Relaxed point defects in K4Sn2SiGe (I-4)

Each is one defect in a periodic cell, named by the atoms that it adds and removes. Nearby atoms may have rearranged, and its site needn't be the most stable one. Unless it was free, the lattice is the bulk crystal's, which may come from another functional.

One Sn vacancy (Ge8K32Si8Sn15, charge +2), relaxed in r2SCAN:
63
Lattice="-11.055 0 0 0 -11.055 0 0 0 18.0185" pbc="T T T"
K -4.328 -9.61 0.059
K -6.747 -1.491 0.078
Ge -6.167 -6.656 0.927
Ge -4.755 -4.474 0.955
Sn -0.734 -9.785 1.061
Sn -10.397 -1.37 1.129
K -3.023 -1.471 2.134
K -8.105 -9.571 2.182
K -2.949 -7.172 2.339
K -7.987 -3.959 2.287
Sn -10.303 -6.583 3.533
Si -4.856 -10.001 3.645
Si -6.137 -1.009 3.627
K -6.662 -7.1 4.314
K -4.515 -3.978 4.401
K -1.485 -9.86 4.602
K -9.45 -1.195 4.636
Si -4.437 -0.647 5.307
Si -6.504 -10.416 5.354
Sn -0.986 -6.249 5.687
Sn -9.493 -4.841 5.708
K -9.369 -8.673 6.764
K -4.007 -8.464 6.771
K -1.547 -2.561 6.768
K -7.04 -2.423 6.861
Sn -6.956 -6.142 7.764
Sn -4.316 -4.792 7.851
Ge -1.11 -10.336 8.078
Ge -9.977 -0.706 8.124
K -4.067 -1.184 8.886
K -6.99 -9.851 8.973
K -1.269 -7.024 9.196
K -9.927 -4.011 9.226
Ge -10.4 -9.958 9.918
Sn -4.969 -6.802 9.927
Sn -6.333 -4.196 9.937
Ge -0.74 -1.066 9.906
K -8.537 -7.047 11.198
K -2.663 -3.98 11.198
K -2.635 -9.526 11.337
K -8.488 -1.507 11.354
Sn -4.835 -1.275 12.441
Sn -6.285 -9.75 12.487
Si -0.685 -6.549 12.641
Si -10.447 -4.483 12.664
K -1.237 -1.498 13.419
K -9.862 -9.553 13.452
K -4.052 -6.744 13.603
K -7.05 -4.314 13.567
Si -1.091 -4.87 14.326
Si -10.075 -6.172 14.351
Sn -4.243 -10.344 14.553
Sn -6.819 -0.719 14.577
K -7.038 -8.122 15.7
K -4.016 -2.939 15.674
K -1.534 -8.137 15.787
K -9.538 -2.951 15.773
Sn -9.755 -10.442 17.032
Sn -1.304 -0.735 16.988
Ge -4.376 -6.257 17.154
Ge -6.556 -4.845 17.165
K -1.471 -4.343 17.765
K -9.514 -6.818 17.885

One Sn vacancy (Ge8K32Si8Sn15, charge -2), relaxed in r2SCAN:
63
Lattice="-11.055 0 0 0 -11.055 0 0 0 18.0185" pbc="T T T"
K -4.201 -9.566 0.133
K -6.649 -1.428 0.069
Ge -6.235 -6.677 0.891
Ge -4.888 -4.454 0.929
Sn -0.698 -9.783 1.125
K -8.129 -9.509 2.177
K -2.869 -7.041 2.244
K -8.117 -4.014 2.242
K -2.866 -1.475 2.187
Sn -10.318 -6.776 3.429
Sn -0.653 -4.153 3.431
Si -4.931 -10.019 3.683
Si -6.205 -1.023 3.666
K -6.726 -7.022 4.368
K -4.298 -3.973 4.367
K -9.658 -1.115 4.383
K -1.581 -9.751 4.588
Si -6.624 -10.407 5.36
Si -4.544 -0.629 5.384
Sn -1.257 -6.163 5.521
Sn -9.723 -4.766 5.565
K -9.532 -8.48 6.646
K -1.538 -2.544 6.678
K -4.034 -8.462 6.785
K -7.105 -2.561 6.755
Sn -6.825 -6.271 7.945
Sn -4.273 -4.771 7.914
Ge -1.143 -10.351 8.111
Ge -9.978 -0.66 8.092
K -7.036 -9.837 8.891
K -4.082 -1.212 8.929
K -1.207 -6.976 9.109
K -9.847 -4.033 9.137
Ge -10.4 -9.954 9.932
Ge -0.709 -1.098 9.892
Sn -4.781 -6.794 10.04
Sn -6.287 -4.245 10.028
K -2.613 -4.004 11.238
K -8.461 -7.099 11.252
K -8.448 -1.503 11.349
K -2.578 -9.503 11.364
Sn -6.263 -9.789 12.431
Sn -4.707 -1.257 12.486
Si -0.63 -6.586 12.606
Si -10.437 -4.489 12.614
K -1.189 -1.507 13.471
K -9.822 -9.588 13.589
K -4.019 -6.806 13.667
K -7.032 -4.316 13.653
Si -10.023 -6.167 14.307
Si -1.053 -4.914 14.298
Sn -4.116 -10.384 14.648
Sn -6.744 -0.724 14.566
K -7.051 -8.264 15.792
K -9.584 -2.901 15.846
K -3.934 -2.927 15.765
K -1.427 -8.232 15.86
Sn -1.354 -0.69 16.955
Ge -4.46 -6.212 17.124
Sn -9.692 -10.553 17.164
Ge -6.696 -4.841 17.15
K -9.636 -6.925 17.851
K -1.491 -4.375 17.868

One Sn vacancy (Ge8K32Si8Sn15, charge +1, atomic moments summing to 0.4 μB), relaxed in r2SCAN:
63
Lattice="-11.055 0 0 0 -11.055 0 0 0 18.0185" pbc="T T T"
K -4.319 -9.595 0.118
K -6.735 -1.495 0.108
Ge -6.14 -6.653 0.933
Ge -4.754 -4.459 0.95
Sn -0.741 -9.802 1.05
Sn -10.384 -1.369 1.106
K -8.106 -9.574 2.228
K -2.973 -1.483 2.181
K -8.036 -4.022 2.283
K -2.89 -7.115 2.355
Sn -10.248 -6.81 3.488
Si -6.109 -1.019 3.638
Si -4.834 -10.004 3.67
K -6.698 -7.1 4.359
K -4.423 -4.024 4.441
K -1.456 -9.779 4.619
K -9.456 -1.162 4.634
Si -4.401 -0.669 5.312
Si -6.471 -10.439 5.382
Sn -1.163 -6.051 5.525
Sn -9.684 -4.798 5.506
K -9.464 -8.574 6.708
K -1.563 -2.537 6.738
K -3.99 -8.41 6.764
K -7.061 -2.501 6.823
Sn -6.929 -6.169 7.838
Sn -4.318 -4.776 7.912
Ge -1.126 -10.34 8.108
Ge -9.977 -0.68 8.122
K -7.015 -9.824 8.932
K -4.083 -1.19 8.882
K -1.259 -7.01 9.128
K -9.922 -4.029 9.143
Ge -10.406 -9.949 9.932
Ge -0.728 -1.082 9.905
Sn -4.926 -6.799 9.982
Sn -6.343 -4.213 9.999
K -8.531 -7.044 11.206
K -2.661 -4.002 11.193
K -2.637 -9.512 11.325
K -8.489 -1.519 11.339
Sn -6.289 -9.762 12.489
Sn -4.823 -1.277 12.459
Si -0.681 -6.558 12.649
Si -10.448 -4.492 12.663
K -9.87 -9.554 13.446
K -1.235 -1.505 13.398
K -4.053 -6.744 13.604
K -7.052 -4.32 13.579
Si -1.09 -4.876 14.332
Si -10.074 -6.172 14.36
Sn -4.257 -10.339 14.576
Sn -6.823 -0.735 14.581
K -7.036 -8.129 15.722
K -3.995 -2.946 15.686
K -1.542 -8.131 15.799
K -9.542 -2.953 15.772
Sn -9.758 -10.432 17.023
Sn -1.302 -0.75 16.968
Ge -4.354 -6.249 17.154
Ge -6.546 -4.854 17.156
K -1.423 -4.359 17.819
K -9.503 -6.83 17.907

One Sn vacancy (Ge8K32Si8Sn15, charge -1, atomic moments summing to 0.5 μB), relaxed in r2SCAN:
63
Lattice="-11.055 0 0 0 -11.055 0 0 0 18.0185" pbc="T T T"
K -4.187 -9.556 0.148
K -6.657 -1.436 0.065
Ge -6.231 -6.651 0.888
Ge -4.885 -4.439 0.913
Sn -0.683 -9.758 1.15
K -8.126 -9.483 2.182
K -2.866 -1.462 2.215
K -2.885 -7.028 2.255
K -8.117 -4.024 2.253
Sn -10.325 -6.772 3.435
Sn -0.663 -4.152 3.421
Si -6.217 -1.011 3.636
Si -4.936 -10.004 3.658
K -6.73 -7.009 4.381
K -4.304 -3.97 4.368
K -9.665 -1.109 4.399
K -1.582 -9.743 4.608
Si -6.634 -10.391 5.33
Si -4.561 -0.622 5.354
Sn -1.269 -6.156 5.519
Sn -9.738 -4.753 5.558
K -9.533 -8.474 6.65
K -1.537 -2.543 6.677
K -4.045 -8.454 6.78
K -7.11 -2.55 6.752
Sn -6.832 -6.259 7.944
Sn -4.279 -4.783 7.92
Ge -1.127 -10.347 8.126
Ge -9.968 -0.664 8.095
K -7.022 -9.834 8.889
K -4.07 -1.213 8.91
K -1.219 -6.988 9.109
K -9.848 -4.034 9.135
Ge -10.385 -9.954 9.934
Ge -0.692 -1.098 9.904
Sn -4.795 -6.796 10.044
Sn -6.288 -4.239 10.031
K -8.468 -7.091 11.243
K -2.6 -4.017 11.231
K -8.451 -1.519 11.342
K -2.573 -9.512 11.357
Sn -6.234 -9.792 12.465
Sn -4.728 -1.288 12.477
Si -0.628 -6.592 12.621
Si -10.423 -4.506 12.639
K -1.187 -1.517 13.464
K -9.823 -9.588 13.565
K -4.012 -6.79 13.647
K -7.023 -4.337 13.641
Si -10.022 -6.186 14.327
Si -1.048 -4.923 14.317
Sn -4.177 -10.381 14.619
Sn -6.766 -0.757 14.563
K -7.052 -8.227 15.782
K -9.553 -2.947 15.796
K -3.935 -2.941 15.75
K -1.46 -8.203 15.872
Sn -1.239 -0.76 17.023
Ge -4.467 -6.201 17.108
Ge -6.696 -4.83 17.139
Sn -9.705 -10.582 17.174
K -9.632 -6.905 17.864
K -1.491 -4.399 17.873

One Ge vacancy (Ge7K32Si8Sn16, charge -2), relaxed in r2SCAN:
63
Lattice="-11.055 0 0 0 -11.055 0 0 0 18.0185" pbc="T T T"
K -4.385 -9.479 0.077
K -6.759 -1.41 0.087
Sn -0.737 -9.738 1.039
Ge -6.113 -6.511 1.027
Sn -10.341 -1.278 1.027
K -8.104 -9.539 2.162
K -2.962 -7.088 2.306
K -8.112 -4.008 2.285
K -2.862 -1.438 2.254
Sn -10.357 -6.821 3.478
Sn -0.774 -4.267 3.459
Si -4.884 -10.066 3.644
Si -6.104 -1.123 3.63
K -6.775 -7.099 4.366
K -4.372 -4.131 4.383
K -1.504 -9.805 4.612
K -9.522 -1.249 4.566
Si -6.556 -10.504 5.315
Si -4.457 -0.683 5.343
Sn -1.318 -6.245 5.595
Sn -9.762 -4.804 5.559
K -9.536 -8.462 6.697
K -4.06 -8.453 6.744
K -1.547 -2.609 6.688
K -7.027 -2.644 6.759
Sn -6.84 -6.264 7.934
Sn -4.261 -4.809 7.958
Ge -1.117 -10.376 8.112
Ge -9.954 -0.692 8.107
K -7.011 -9.853 8.882
K -4.051 -1.23 8.892
K -1.235 -7.003 9.127
K -9.841 -4.057 9.122
Ge -10.376 -9.954 9.91
Ge -0.686 -1.107 9.912
Sn -4.817 -6.83 10.048
Sn -6.283 -4.263 10.064
K -8.466 -7.054 11.22
K -2.608 -4.018 11.228
K -2.605 -9.507 11.339
K -8.458 -1.564 11.358
Sn -6.264 -9.78 12.432
Sn -4.792 -1.298 12.428
Si -0.651 -6.559 12.611
Si -10.395 -4.495 12.621
K -9.839 -9.53 13.433
K -1.195 -1.492 13.452
K -4.038 -6.732 13.665
K -7.029 -4.351 13.715
Si -10.025 -6.17 14.317
Si -1.026 -4.879 14.296
Sn -4.217 -10.29 14.523
Sn -6.783 -0.73 14.553
K -3.994 -2.971 15.669
K -6.998 -8.037 15.786
K -9.477 -2.995 15.837
K -1.597 -8.017 15.854
Sn -9.839 -10.34 16.918
Sn -1.374 -0.726 17.005
Ge -4.375 -6.182 17.171
Ge -6.511 -4.71 17.272
K -1.448 -4.363 17.832
K -9.436 -6.722 17.898

One interstitial K atom (Ge8K33Si8Sn16, charge +1), relaxed in r2SCAN:
65
Lattice="-11.055 0 0 0 -11.055 0 0 0 18.0185" pbc="T T T"
K -3.854 -9.562 0.333
K -6.591 -1.782 0.29
Ge -6.251 -6.78 0.89
Ge -4.848 -4.627 0.97
Sn -10.14 -1.334 0.962
Sn -0.575 -9.866 1.169
K -2.851 -1.582 2.338
K -2.884 -7.055 2.436
K -8.139 -4.115 2.361
K -8.219 -9.584 2.477
Sn -10.318 -6.823 3.525
Sn -0.713 -4.251 3.489
Si -4.875 -10.026 3.652
Si -6.138 -1.057 3.673
K -6.703 -7.038 4.428
K -4.317 -4.031 4.467
K -9.556 -1.265 4.618
K -1.493 -9.83 4.697
Si -4.451 -0.644 5.346
Si -6.529 -10.43 5.365
Sn -1.277 -6.226 5.621
Sn -9.759 -4.801 5.607
K -9.533 -8.447 6.748
K -1.546 -2.57 6.735
K -4.012 -8.451 6.828
K -7.054 -2.57 6.793
Sn -6.814 -6.216 7.928
Sn -4.239 -4.783 7.97
Ge -1.148 -10.335 8.141
Ge -9.991 -0.646 8.117
K -7.017 -9.805 8.892
K -4.069 -1.187 8.891
K -1.265 -6.962 9.148
K -9.88 -4.003 9.127
Ge -10.396 -9.896 9.905
Sn -6.3 -4.182 10.001
Ge -0.694 -1.045 9.956
Sn -4.843 -6.763 10.083
K -8.536 -6.991 11.112
K -2.604 -3.914 11.194
K -2.622 -9.491 11.327
K -8.494 -1.463 11.279
Sn -6.273 -9.741 12.491
Sn -4.771 -1.207 12.502
Si -0.659 -6.491 12.612
Si -10.455 -4.413 12.641
K -9.893 -9.509 13.313
K -7.055 -4.134 13.451
K -1.207 -1.43 13.511
K -3.945 -6.698 13.566
Si -10.078 -6.097 14.332
Si -1.086 -4.827 14.316
Sn -6.827 -0.749 14.562
Sn -4.306 -10.277 14.655
K -7.152 -7.452 15.046
K -4.005 -2.992 15.708
K -1.519 -8.096 15.753
K -9.515 -2.962 15.794
Sn -9.962 -10.372 16.802
Ge -4.436 -6.371 17.133
Ge -6.601 -4.929 17.137
Sn -1.344 -0.838 17.13
K -6.765 -9.623 17.259
K -9.638 -6.783 17.94
K -1.496 -4.388 17.913

One interstitial Sn atom (Ge8K32Si8Sn17, charge +2), loosely relaxed in r2SCAN:
65
Lattice="-11.055 0 0 0 -11.055 0 0 0 18.0185" pbc="T T T"
K -4.709 -9.495 0.304
K -6.204 -1.605 0.314
Sn -10.385 -1.345 0.626
Sn -0.668 -9.752 0.661
Ge -6.247 -6.629 0.98
Ge -4.782 -4.501 1.012
K -8.12 -3.988 2.306
K -2.88 -7.085 2.355
K -8.009 -9.431 2.517
K -2.913 -1.573 2.543
Sn -10.295 -6.813 3.468
Sn -0.671 -4.219 3.467
Si -4.809 -9.998 3.773
Si -6.112 -0.996 3.755
K -6.642 -6.947 4.498
K -4.309 -4.041 4.495
K -1.446 -9.767 4.704
K -9.469 -1.25 4.679
Si -6.5 -10.376 5.455
Si -4.451 -0.624 5.472
Sn -1.241 -6.184 5.597
Sn -9.694 -4.828 5.568
K -9.437 -8.451 6.748
K -1.492 -2.582 6.752
K -3.951 -8.442 6.862
K -6.984 -2.582 6.861
Sn -6.759 -6.219 7.974
Sn -4.189 -4.812 7.977
Ge -1.037 -10.356 8.127
Ge -9.898 -0.699 8.129
K -6.925 -9.836 8.953
K -4.003 -1.209 8.975
K -1.143 -7.012 9.133
K -9.787 -4.035 9.126
Ge -10.288 -9.946 9.904
Ge -0.625 -1.074 9.939
Sn -4.748 -6.827 10.068
Sn -6.186 -4.221 10.085
K -8.394 -7 11.168
K -2.544 -4.058 11.174
K -2.491 -9.514 11.403
K -8.462 -1.544 11.392
Si -0.609 -6.567 12.639
Si -10.371 -4.514 12.645
Sn -6.138 -9.77 12.67
Sn -4.832 -1.321 12.689
K -9.732 -9.429 13.199
K -1.233 -1.64 13.257
K -3.995 -6.748 13.529
K -7.014 -4.321 13.556
Si -9.999 -6.207 14.337
Si -0.988 -4.881 14.334
Sn -4.132 -10.451 14.821
Sn -6.851 -0.629 14.832
K -6.962 -7.842 15.601
K -4.043 -3.269 15.59
K -1.685 -7.864 15.764
K -9.356 -3.174 15.757
Sn -11.023 -10.97 15.952
Ge -4.423 -6.272 17.225
Ge -6.588 -4.828 17.221
Sn -8.665 -10.418 17.27
Sn -2.256 -0.765 17.251
K -9.546 -6.799 17.901
K -1.488 -4.347 17.938

One interstitial Sn atom (Ge8K32Si8Sn17, charge +4), relaxed in r2SCAN:
65
Lattice="-11.055 0 0 0 -11.055 0 0 0 18.0185" pbc="T T T"
K -4.425 -9.406 0.127
Sn -0.924 -9.278 0.785
Ge -5.006 -4.188 0.915
Sn -10.639 -0.849 1.424
Ge -6.282 -6.3 1.462
K -8.072 -3.038 2.173
K -3.087 -1.513 2.18
K -7.823 -9.586 2.268
K -3.212 -7.074 2.433
Sn -8.773 -6.125 2.759
Sn -0.392 -4.749 2.952
Sn -10.831 -7.97 3.127
Si -6.089 -0.972 3.672
Si -4.756 -10.017 3.794
K -4.518 -4.012 4.375
K -1.518 -10.372 4.744
K -6.272 -7.17 4.879
K -9.398 -1.125 4.858
Sn -0.918 -6.399 5.332
Sn -9.446 -4.946 5.335
Si -4.417 -0.763 5.371
Si -6.43 -10.474 5.473
K -9.416 -8.687 6.749
K -1.583 -2.719 6.771
K -6.994 -2.593 6.932
K -3.851 -8.667 6.951
Sn -4.324 -4.977 7.844
Ge -1.109 -10.467 8.112
Sn -6.988 -6.274 8.057
Ge -9.982 -0.821 8.158
K -4.085 -1.302 8.923
K -7.021 -9.925 8.979
K -1.224 -7.124 9.175
K -9.85 -4.122 9.213
Ge -10.418 -10.079 9.945
Ge -0.754 -1.197 9.921
Sn -4.879 -6.956 9.988
Sn -6.177 -4.306 10.086
K -8.55 -7.14 11.227
K -2.658 -4.071 11.161
K -2.664 -9.625 11.333
K -8.528 -1.61 11.31
Sn -6.298 -9.818 12.471
Sn -4.873 -1.336 12.474
Si -0.748 -6.578 12.62
Si -10.534 -4.512 12.645
K -1.297 -1.562 13.346
K -9.931 -9.648 13.362
K -4.149 -6.8 13.465
K -7.181 -4.378 13.578
Si -10.086 -6.23 14.268
Si -1.109 -4.949 14.384
Sn -6.966 -0.827 14.473
Sn -4.395 -10.413 14.669
K -7.256 -8.227 15.544
K -1.639 -8.197 15.533
K -4.093 -2.932 15.582
K -9.685 -2.903 15.799
Sn -9.786 -10.313 17.12
Ge -5.063 -6.183 17.184
Sn -1.382 -0.651 17.157
Ge -6.974 -4.614 17.411
K -9.754 -6.643 17.523
K -1.771 -4.424 17.755
K -6.652 -1.168 17.866

One interstitial Sn atom (Ge8K32Si8Sn17, charge -2), relaxed in r2SCAN:
65
Lattice="-11.055 0 0 0 -11.055 0 0 0 18.0185" pbc="T T T"
K -4.769 -9.636 0.023
K -1.541 -4.548 0
K -5.988 -1.644 0.331
Sn -1.201 -9.776 0.752
Ge -6.351 -6.753 0.929
Ge -4.897 -4.604 1.103
Sn -10.348 -0.972 1.161
K -8.281 -3.951 2.202
K -3.054 -7.198 2.358
K -8.037 -9.576 2.456
K -2.865 -1.568 2.485
Sn -10.322 -6.835 3.477
Sn -0.716 -4.263 3.54
Si -4.832 -10.05 3.76
Si -6.088 -1.066 3.806
K -1.35 -9.858 4.446
K -6.696 -7.02 4.371
K -4.308 -4.064 4.5
K -9.431 -1.314 4.701
Si -6.464 -10.443 5.497
Si -4.385 -0.651 5.458
Sn -1.278 -6.309 5.585
Sn -9.741 -4.872 5.616
K -9.358 -8.479 6.736
K -3.894 -8.498 6.788
K -1.407 -2.597 6.754
K -6.949 -2.587 6.91
Sn -6.685 -6.239 7.9
Ge -0.918 -10.406 8.022
Sn -4.14 -4.742 8.018
Ge -9.742 -0.695 8.121
K -3.843 -1.177 8.833
K -6.819 -9.86 9.063
K -1.115 -7.024 9.126
K -9.719 -4.035 9.213
Ge -10.231 -9.921 9.842
Ge -0.522 -1.059 9.905
Sn -4.679 -6.868 9.966
Sn -6.141 -4.289 10.155
K -2.509 -3.859 11.218
K -8.317 -6.975 11.253
K -2.467 -9.54 11.37
K -8.374 -1.518 11.463
Sn -4.66 -1.184 12.222
Si -0.571 -6.435 12.556
Sn -6.318 -9.851 12.654
Si -10.369 -4.35 12.675
K -9.78 -9.37 13.217
K -4.127 -6.731 13.385
K -1.22 -1.376 13.555
K -7.085 -4.115 13.725
Si -10.044 -6.081 14.336
Si -1.05 -4.791 14.269
Sn -4.251 -10.496 14.614
Sn -6.94 -0.718 14.918
K -4.071 -3.114 15.539
K -7.064 -7.919 15.59
K -1.935 -7.741 15.637
K -9.593 -2.847 16.008
Sn -10.986 -10.307 16.139
Ge -4.541 -6.261 17.209
Sn -8.369 -10.592 17.29
Ge -6.7 -4.837 17.288
Sn -1.728 -1.196 17.34
K -9.652 -7.243 17.879

One interstitial Sn atom (Ge8K32Si8Sn17, charge -4), loosely relaxed in r2SCAN:
65
Lattice="-11.055 0 0 0 -11.055 0 0 0 18.0185" pbc="T T T"
K -6.735 -1.573 0.063
K -4.049 -9.475 0.225
Ge -6.358 -6.641 0.713
Sn -10.147 -2.127 0.677
Ge -4.999 -4.449 0.763
Sn -1.298 -7.759 1.063
Sn -0.349 -10.415 1.309
K -8.13 -9.427 2.052
K -2.982 -1.628 2.246
K -8.141 -4.206 2.373
K -3.742 -6.714 2.906
Sn -10.65 -6.83 3.117
Sn -0.692 -4.115 3.609
Si -5.03 -9.941 3.666
Si -6.245 -0.984 3.716
K -9.704 -1.175 4.301
K -1.666 -9.595 4.391
K -7.156 -6.932 4.435
K -4.364 -3.82 4.656
Si -6.752 -10.309 5.311
Si -4.635 -0.462 5.448
Sn -1.266 -6.236 5.538
Sn -9.891 -4.603 5.942
K -9.63 -8.359 6.605
K -4.038 -8.293 6.78
K -7.252 -2.464 6.79
K -1.465 -2.434 6.803
Sn -6.799 -6.107 7.876
Sn -4.144 -4.686 8.04
Ge -1.085 -10.255 8.176
Ge -9.905 -0.518 8.161
K -6.976 -9.679 8.8
K -3.977 -1.138 8.941
K -1.149 -6.809 9.044
K -9.845 -3.839 9.297
Ge -10.291 -9.665 9.841
Sn -6.287 -4.127 10.004
Sn -4.815 -6.693 10.107
Ge -0.534 -0.867 10.071
K -8.448 -7.018 11.108
K -2.57 -9.449 11.337
K -2.598 -4.033 11.291
K -8.361 -1.442 11.268
Sn -6.192 -9.847 12.446
Si -10.485 -4.616 12.521
Sn -4.683 -1.339 12.46
Si -0.688 -6.717 12.571
K -9.805 -9.659 13.312
K -7.011 -4.404 13.495
K -1.144 -1.581 13.505
K -3.958 -6.856 13.732
Si -9.984 -6.311 14.147
Si -0.993 -5.065 14.306
Sn -6.844 -0.843 14.497
Sn -4.202 -10.421 14.603
K -9.486 -3.138 15.555
K -7.044 -8.313 15.719
K -3.972 -3.028 15.706
K -1.305 -8.426 15.771
Sn -9.639 -10.792 16.91
Ge -6.727 -4.869 16.924
Sn -1.274 -0.995 17.047
Ge -4.461 -6.252 17.07
K -9.549 -6.606 17.56
K -1.584 -4.586 17.97

One interstitial Sn atom (Ge8K32Si8Sn17, charge +1, atomic moments summing to 0.5 μB), loosely relaxed in r2SCAN:
65
Lattice="-11.055 0 0 0 -11.055 0 0 0 18.0185" pbc="T T T"
K -4.51 -9.572 0.191
K -6.183 -1.599 0.299
Sn -0.68 -9.753 0.745
Sn -10.311 -1.29 0.862
Ge -6.233 -6.695 0.957
Ge -4.808 -4.536 1.049
K -8.118 -4.011 2.306
K -8.001 -9.494 2.428
K -2.928 -7.123 2.382
K -2.949 -1.62 2.59
Sn -10.3 -6.808 3.448
Sn -0.683 -4.229 3.499
Si -4.823 -10.036 3.764
Si -6.123 -1.034 3.773
K -6.677 -7.005 4.459
K -4.331 -4.087 4.528
K -1.431 -9.807 4.634
K -9.473 -1.266 4.668
Si -6.517 -10.396 5.448
Si -4.464 -0.64 5.486
Sn -1.243 -6.232 5.59
Sn -9.705 -4.845 5.585
K -9.455 -8.46 6.741
K -3.949 -8.464 6.843
K -1.505 -2.584 6.758
K -7.006 -2.591 6.871
Sn -6.756 -6.221 7.954
Sn -4.186 -4.793 7.992
Ge -1.06 -10.359 8.103
Ge -9.91 -0.689 8.12
K -6.95 -9.83 8.955
K -4.026 -1.191 8.982
K -1.169 -7.015 9.133
K -9.799 -4.036 9.143
Ge -10.324 -9.938 9.892
Ge -0.643 -1.072 9.921
Sn -4.743 -6.837 10.035
Sn -6.202 -4.255 10.1
K -8.388 -6.975 11.184
K -2.55 -3.997 11.179
K -2.482 -9.508 11.432
K -8.452 -1.508 11.384
Sn -6.156 -9.759 12.574
Si -0.589 -6.492 12.612
Sn -4.816 -1.312 12.609
Si -10.36 -4.431 12.652
K -9.707 -9.377 13.206
K -1.234 -1.543 13.31
K -4.027 -6.715 13.472
K -7.032 -4.26 13.635
Si -10.008 -6.132 14.34
Si -1.005 -4.813 14.304
Sn -4.151 -10.389 14.695
Sn -6.825 -0.637 14.743
K -6.897 -7.927 15.611
K -4.008 -3.181 15.638
K -1.754 -7.73 15.73
K -9.48 -3.016 15.804
Sn -0.115 -10.675 15.958
Sn -8.68 -10.507 17.203
Ge -4.423 -6.255 17.217
Ge -6.601 -4.844 17.241
Sn -1.901 -1.091 17.456
K -9.497 -6.893 17.84
K -1.456 -4.517 18.014

One interstitial Sn atom (Ge8K32Si8Sn17, charge -1, atomic moments summing to 0.5 μB), relaxed in r2SCAN:
65
Lattice="-11.055 0 0 0 -11.055 0 0 0 18.0185" pbc="T T T"
K -1.476 -4.591 0.045
K -4.579 -9.672 0.065
K -6.28 -1.635 0.383
Sn -0.959 -9.806 0.739
Ge -6.275 -6.739 0.955
Ge -4.861 -4.556 1.077
Sn -10.209 -1.077 1.155
K -8.229 -4.048 2.281
K -8.016 -9.555 2.405
K -2.997 -7.205 2.358
K -2.908 -1.588 2.478
Sn -10.328 -6.831 3.461
Sn -0.722 -4.256 3.561
Si -4.826 -10.061 3.765
Si -6.097 -1.07 3.818
K -6.692 -7.034 4.425
K -1.37 -9.879 4.481
K -4.313 -4.077 4.488
K -9.44 -1.32 4.707
Si -6.483 -10.43 5.484
Si -4.406 -0.65 5.484
Sn -1.286 -6.319 5.582
Sn -9.756 -4.879 5.625
K -9.428 -8.481 6.722
K -3.905 -8.498 6.801
K -1.478 -2.589 6.759
K -6.98 -2.593 6.89
Sn -6.728 -6.236 7.936
Sn -4.162 -4.767 7.997
Ge -1 -10.387 8.054
Ge -9.84 -0.701 8.124
K -3.957 -1.163 8.94
K -6.915 -9.832 8.984
K -1.144 -7.024 9.127
K -9.764 -4.028 9.187
Ge -10.289 -9.929 9.861
Ge -0.594 -1.061 9.918
Sn -4.701 -6.87 9.981
Sn -6.164 -4.288 10.13
K -8.361 -6.951 11.23
K -2.512 -3.902 11.181
K -8.423 -1.497 11.444
K -2.469 -9.531 11.451
Sn -4.741 -1.275 12.446
Sn -6.226 -9.79 12.582
Si -0.565 -6.423 12.552
Si -10.356 -4.342 12.657
K -9.72 -9.349 13.2
K -4.093 -6.651 13.4
K -1.222 -1.428 13.451
K -7.076 -4.16 13.732
Si -10.03 -6.07 14.322
Si -1.031 -4.766 14.257
Sn -4.183 -10.407 14.629
Sn -6.846 -0.682 14.777
K -6.923 -7.951 15.607
K -1.869 -7.657 15.641
K -4.034 -3.074 15.692
K -9.587 -2.852 15.931
Sn -0.085 -10.369 15.961
Sn -8.542 -10.544 17.164
Ge -4.476 -6.248 17.225
Ge -6.664 -4.86 17.275
Sn -1.611 -1.258 17.413
K -9.57 -7.132 17.799

One interstitial Sn atom (Ge8K32Si8Sn17, charge -3, atomic moments summing to 0.5 μB), loosely relaxed in r2SCAN:
65
Lattice="-11.055 0 0 0 -11.055 0 0 0 18.0185" pbc="T T T"
K -6.728 -1.544 0.074
K -4.039 -9.458 0.238
Ge -6.357 -6.626 0.72
Sn -10.144 -2.093 0.676
Ge -4.992 -4.44 0.766
Sn -1.252 -7.798 1.102
Sn -0.391 -10.472 1.319
K -8.152 -9.423 2.043
K -3.039 -1.648 2.235
K -8.118 -4.173 2.391
K -3.728 -6.731 2.892
Sn -10.61 -6.842 3.157
Sn -0.695 -4.14 3.597
Si -5.036 -9.95 3.651
Si -6.258 -0.99 3.708
K -9.707 -1.161 4.321
K -1.672 -9.6 4.405
K -7.137 -6.937 4.436
K -4.37 -3.83 4.637
Si -6.751 -10.314 5.306
Si -4.636 -0.472 5.432
Sn -1.243 -6.235 5.555
Sn -9.888 -4.552 5.914
K -9.615 -8.364 6.609
K -4.033 -8.321 6.772
K -7.236 -2.456 6.788
K -1.48 -2.432 6.768
Sn -6.775 -6.116 7.879
Sn -4.179 -4.706 8.024
Ge -1.084 -10.263 8.174
Ge -9.913 -0.536 8.161
K -6.985 -9.707 8.792
K -3.998 -1.135 8.923
K -1.172 -6.836 9.044
K -9.838 -3.859 9.266
Ge -10.313 -9.713 9.878
Sn -6.296 -4.147 10.009
Sn -4.806 -6.705 10.115
Ge -0.561 -0.901 10.05
K -8.443 -7.032 11.109
K -2.564 -9.436 11.335
K -2.583 -4.024 11.27
K -8.376 -1.445 11.264
Sn -6.186 -9.828 12.427
Si -10.464 -4.597 12.538
Sn -4.676 -1.31 12.45
Si -0.665 -6.679 12.556
K -9.789 -9.636 13.326
K -6.989 -4.41 13.499
K -1.144 -1.584 13.5
K -3.964 -6.834 13.727
Si -9.973 -6.302 14.158
Si -0.983 -5.052 14.315
Sn -6.786 -0.814 14.513
Sn -4.236 -10.422 14.622
K -9.472 -3.152 15.574
K -7.06 -8.284 15.724
K -3.966 -3.036 15.707
K -1.324 -8.385 15.793
Sn -9.686 -10.792 16.868
Ge -6.713 -4.854 16.924
Sn -1.302 -1.008 17.034
Ge -4.477 -6.241 17.055
K -9.546 -6.563 17.586
K -1.582 -4.612 17.986
